Relaxed structures from a DFT study of interstitial F in amorphous In-Ga oxide (In:Ga = 1:2)

They can include metastable forms and reference structures, such as a clean host or a free molecule. Learned potentials proposed many of the starting structures, and made any amorphous part.

A periodic cell (FGa48In24O108, charge -1), relaxed in r2SCAN:
181
Lattice="13.1035 0 0 0 13.1035 0 0 0 13.1035" pbc="T T T"
O 3.178 9.987 0.071
In 9.307 10.184 0.079
O 5.33 1.294 0.152
Ga 4.478 6.064 0.377
O 0.754 8.244 0.438
O 6.452 6.515 0.791
O 0.61 11.16 0.827
Ga 3.361 1.356 1.036
O 8.628 8.461 0.966
O 10.781 0.701 1.136
O 8.601 2.816 1.241
O 6.036 3.563 1.155
O 5.934 9.501 1.209
In 7.814 4.865 1.335
O 9.78 5.895 1.32
O 3.63 7.726 1.26
In 6.893 1.622 1.53
Ga 11.712 5.27 1.479
O 11.094 9.931 1.497
Ga 0.427 3.066 1.588
O 9.05 11.617 1.565
O 11.601 3.362 1.702
Ga 6.973 8.063 1.684
Ga 4.155 9.481 1.653
O 1.706 1.866 2.048
Ga 10.174 2.277 2.009
O 4.265 5.336 2.071
In 10.248 7.934 2.14
O 0.437 4.777 2.277
O 12.057 6.923 2.325
Ga 0.571 7.841 2.263
In 10.993 11.939 2.294
O 6.855 12.924 2.521
O 4.126 0.903 2.61
In 1.234 11.106 2.836
Ga 5.28 3.87 2.866
O 3.176 10.18 2.986
Ga 3.577 6.746 3.073
Ga 8.111 11.782 3.117
O 1.758 6.862 3.276
O 0.22 9.33 3.298
O 12.648 12.41 3.347
O 7.604 7.699 3.356
O 6.924 4.895 3.458
O 4.805 8.142 3.547
Ga 2.752 1.568 3.713
O 6.459 2.374 3.663
O 3.722 3.278 3.743
O 9.627 2.26 3.772
O 2.058 12.696 3.895
Ga 0.578 5.471 4.025
In 5.591 0.41 4.08
O 10.112 8.629 4.126
O 9.715 12.259 4.111
O 7.526 10.391 4.164
In 6.222 6.64 4.559
Ga 4.262 9.613 4.556
O 4.279 5.937 4.703
O 4.92 11.425 4.739
Ga 0.339 0.116 4.826
O 1.276 1.797 4.844
In 8.018 3.459 4.776
Ga 8.364 8.788 4.776
O 12.426 4.077 4.893
In 12.043 8.881 4.894
O 12.76 6.792 5.046
O 9.753 5.175 5.199
O 3.961 0.916 5.338
In 10.103 0.994 5.324
Ga 3.6 4.329 5.254
O 1.784 4.682 5.309
O 7.127 12.858 5.411
O 2.802 9.848 5.698
O 11.614 10.817 5.683
Ga 6.52 11.037 5.713
In 3.021 12.039 5.656
Ga 0.703 3.232 5.771
Ga 9.883 11.273 5.762
O 12.091 0.932 5.93
O 7.671 7.418 5.935
O 5.704 9.264 5.902
Ga 11.337 4.861 6.136
O 0.963 12.17 6.236
O 8.649 2.129 6.39
O 8.809 9.929 6.377
O 4.634 3.583 6.522
O 7.342 4.75 6.491
Ga 8.731 5.987 6.475
Ga 4.54 1.791 6.845
Ga 0.342 7.084 6.768
O 12.826 8.796 6.847
O 9.493 12.687 6.872
Ga 7.65 0.321 7.146
O 2.126 7.392 7.178
O 5.202 6.479 7.307
Ga 5.854 8.272 7.437
Ga 2.623 9.201 7.37
In 12.903 10.886 7.374
O 0.467 2.833 7.543
O 12.552 5.657 7.479
O 10.675 3.853 7.553
O 6.825 11.403 7.594
O 3.578 12.045 7.62
O 5.959 1.032 7.733
Ga 12.678 1.24 7.708
Ga 3.438 6.343 7.946
Ga 6.307 5.063 7.993
O 9.678 6.276 7.992
O 3.158 1.696 8.1
Ga 9.525 2.489 8.128
O 2.581 4.735 8.082
Ga 8.351 10.173 8.22
O 4.19 8.792 8.277
O 11.062 1.4 8.529
O 7.214 8.738 8.547
O 1.491 10.117 8.503
O 0.645 0.017 8.72
Ga 2.575 0.088 8.767
O 8.37 1.124 8.797
In 0.596 4.514 8.88
In 5.151 11.596 8.935
O 5.69 3.705 8.992
O 9.846 9.121 9.062
O 11.712 11.313 9.05
Ga 10.488 4.92 9.157
In 3.671 3.335 9.262
O 7.087 6.036 9.385
In 8.708 7.428 9.468
O 8.777 11.477 9.48
In 10.288 12.903 9.508
O 9.145 3.662 9.641
In 6.548 1.874 9.681
O 3.749 6.581 9.763
O 12.04 4.082 10.076
Ga 11.043 9.959 10.121
O 3.506 12.373 10.121
O 0.778 6.316 10.159
Ga 4.192 8.432 10.198
Ga 1.182 9.79 10.252
O 5.144 10.046 10.32
O 6.279 12.877 10.379
O 2.154 4.029 10.612
O 10.4 6.262 10.551
Ga 0.397 13.084 10.633
O 1.646 1.29 10.733
O 12.645 9.012 10.733
O 4.605 2.139 10.786
Ga 2.431 5.886 10.866
O 2.448 8.683 10.973
Ga 7.855 12.14 10.951
O 11.808 0.308 11.153
O 1.042 11.382 11.245
In 12.287 6.886 11.329
O 9.166 0.224 11.435
In 6.583 6.215 11.413
Ga 8.758 3.429 11.461
O 8.173 7.632 11.511
O 7.118 2.658 11.574
In 4.526 0.151 11.663
O 5.141 7.82 11.755
O 10.823 10.655 11.827
Ga 1.934 2.654 11.874
Ga 11.985 3.67 11.874
O 7.725 10.684 12.001
O 10.399 2.722 12.102
O 5.08 4.921 12.075
In 5.921 9.755 12.203
O 8.39 5.067 12.296
Ga 10.58 0.858 12.409
Ga 5.264 3.062 12.417
Ga 9.528 6.674 12.404
O 2.74 6.326 12.574
O 12.049 5.291 12.743
O 10.973 7.863 12.706
O 0.321 2.88 12.784
Ga 2.502 8.186 12.85
Ga 2.073 11.455 12.848
F 5.258 11.657 12.812
In 12.389 9.721 12.967
O 2.837 13.075 13.018
O 3.293 2.884 13.068

A periodic cell (FGa48In24O108, charge -1), relaxed in HSE06:
181
Lattice="13.1035 0 0 0 13.1035 0 0 0 13.1035" pbc="T T T"
O 3.184 9.984 0.076
In 9.299 10.217 0.079
O 5.343 1.303 0.16
Ga 4.484 6.064 0.379
O 0.761 8.253 0.448
O 6.469 6.516 0.787
O 0.623 11.146 0.825
Ga 3.357 1.353 1.043
O 8.644 8.492 0.96
O 10.768 0.7 1.134
O 6.048 3.567 1.161
O 5.928 9.493 1.183
O 8.595 2.813 1.255
In 7.819 4.864 1.327
O 9.772 5.908 1.312
O 3.64 7.722 1.253
In 6.889 1.632 1.544
Ga 11.702 5.274 1.475
O 11.093 9.95 1.492
Ga 0.418 3.072 1.588
O 9.05 11.616 1.583
O 11.593 3.363 1.702
Ga 6.989 8.075 1.651
Ga 4.158 9.471 1.657
Ga 10.17 2.278 2.014
O 1.702 1.878 2.051
O 4.282 5.344 2.072
In 10.256 7.95 2.119
O 0.414 4.775 2.286
O 12.05 6.93 2.306
Ga 0.569 7.835 2.267
In 10.987 11.947 2.3
O 6.862 12.946 2.539
O 4.111 0.891 2.618
In 1.232 11.098 2.833
Ga 5.294 3.879 2.868
O 3.175 10.182 2.979
Ga 3.58 6.746 3.069
Ga 8.108 11.797 3.131
O 1.764 6.847 3.256
O 7.584 7.736 3.337
O 0.224 9.325 3.3
O 12.643 12.396 3.347
O 6.942 4.896 3.457
O 4.785 8.151 3.547
Ga 2.747 1.567 3.716
O 6.459 2.381 3.67
O 3.737 3.273 3.734
O 9.63 2.261 3.779
O 2.043 12.675 3.91
Ga 0.583 5.466 4.027
In 5.58 0.416 4.082
O 10.113 8.619 4.108
O 9.716 12.269 4.112
O 7.542 10.411 4.192
In 6.232 6.655 4.518
Ga 4.25 9.62 4.557
O 4.306 5.931 4.687
O 4.906 11.425 4.749
Ga 0.333 0.102 4.83
O 1.273 1.785 4.845
In 8.019 3.457 4.782
Ga 8.368 8.791 4.77
O 12.437 4.081 4.908
In 12.034 8.88 4.879
O 12.781 6.803 5.025
Ga 3.613 4.331 5.236
O 9.755 5.153 5.222
O 3.956 0.911 5.341
In 10.106 0.997 5.323
O 1.796 4.667 5.293
O 7.097 12.865 5.42
O 2.804 9.855 5.71
O 11.597 10.802 5.684
Ga 6.501 11.041 5.72
In 3.01 12.04 5.668
Ga 0.713 3.224 5.768
Ga 9.871 11.275 5.759
O 12.087 0.931 5.929
O 7.681 7.398 5.895
O 5.698 9.257 5.898
Ga 11.335 4.835 6.15
O 0.947 12.163 6.251
O 8.658 2.131 6.386
O 8.826 9.917 6.384
O 4.612 3.578 6.516
O 7.347 4.738 6.511
Ga 8.725 5.978 6.478
Ga 0.34 7.083 6.747
Ga 4.532 1.793 6.846
O 12.817 8.789 6.822
O 9.475 12.696 6.847
Ga 7.651 0.35 7.133
O 2.118 7.387 7.178
O 5.194 6.478 7.329
Ga 5.833 8.276 7.436
Ga 2.613 9.194 7.373
In 12.89 10.862 7.362
O 0.458 2.836 7.539
O 12.555 5.659 7.466
O 10.681 3.841 7.57
O 6.803 11.38 7.594
O 3.571 12.055 7.626
O 5.955 1.04 7.729
Ga 12.676 1.24 7.707
Ga 6.306 5.067 8.004
Ga 3.43 6.348 7.959
O 9.663 6.264 8
O 3.162 1.705 8.111
Ga 9.529 2.478 8.138
O 2.571 4.743 8.111
Ga 8.341 10.163 8.214
O 4.175 8.781 8.278
O 11.055 1.371 8.525
O 7.217 8.716 8.525
O 1.469 10.096 8.5
O 0.651 0.044 8.736
Ga 2.575 0.098 8.769
O 8.356 1.137 8.791
In 0.588 4.521 8.873
In 5.148 11.616 8.937
O 5.675 3.7 8.979
O 11.709 11.291 9.04
O 9.826 9.117 9.091
Ga 10.483 4.915 9.162
In 3.667 3.337 9.268
O 7.087 6.025 9.402
In 8.701 7.419 9.468
O 8.775 11.488 9.454
In 10.308 12.883 9.521
O 9.157 3.654 9.646
In 6.539 1.88 9.673
O 3.731 6.593 9.771
O 12.048 4.082 10.075
Ga 11.048 9.943 10.125
O 3.526 12.409 10.117
O 0.767 6.302 10.178
Ga 4.187 8.438 10.201
Ga 1.18 9.794 10.255
O 5.136 10.057 10.306
O 6.281 12.888 10.376
O 2.166 4.03 10.621
O 10.41 6.256 10.55
Ga 0.41 13.09 10.644
O 12.65 9.011 10.74
O 1.65 1.291 10.769
O 4.614 2.151 10.792
Ga 2.426 5.884 10.868
Ga 7.856 12.143 10.927
O 2.449 8.696 10.979
O 11.817 0.292 11.162
O 1.065 11.389 11.241
In 12.283 6.881 11.33
O 9.188 0.197 11.425
In 6.591 6.221 11.422
Ga 8.759 3.427 11.458
O 8.19 7.607 11.509
O 7.122 2.659 11.557
In 4.531 0.174 11.667
O 5.169 7.838 11.732
O 10.824 10.628 11.832
Ga 1.936 2.667 11.885
Ga 11.983 3.673 11.872
O 7.724 10.691 11.987
O 10.402 2.714 12.095
O 5.102 4.926 12.089
In 5.916 9.774 12.184
O 8.401 5.056 12.3
Ga 10.584 0.857 12.405
Ga 5.276 3.063 12.419
Ga 9.543 6.659 12.4
O 2.757 6.337 12.566
O 12.033 5.289 12.741
O 10.988 7.849 12.704
O 0.323 2.902 12.787
F 5.267 11.67 12.794
Ga 2.503 8.19 12.854
Ga 2.083 11.451 12.852
In 12.386 9.711 12.979
O 2.858 13.064 13.029
O 3.3 2.872 13.073
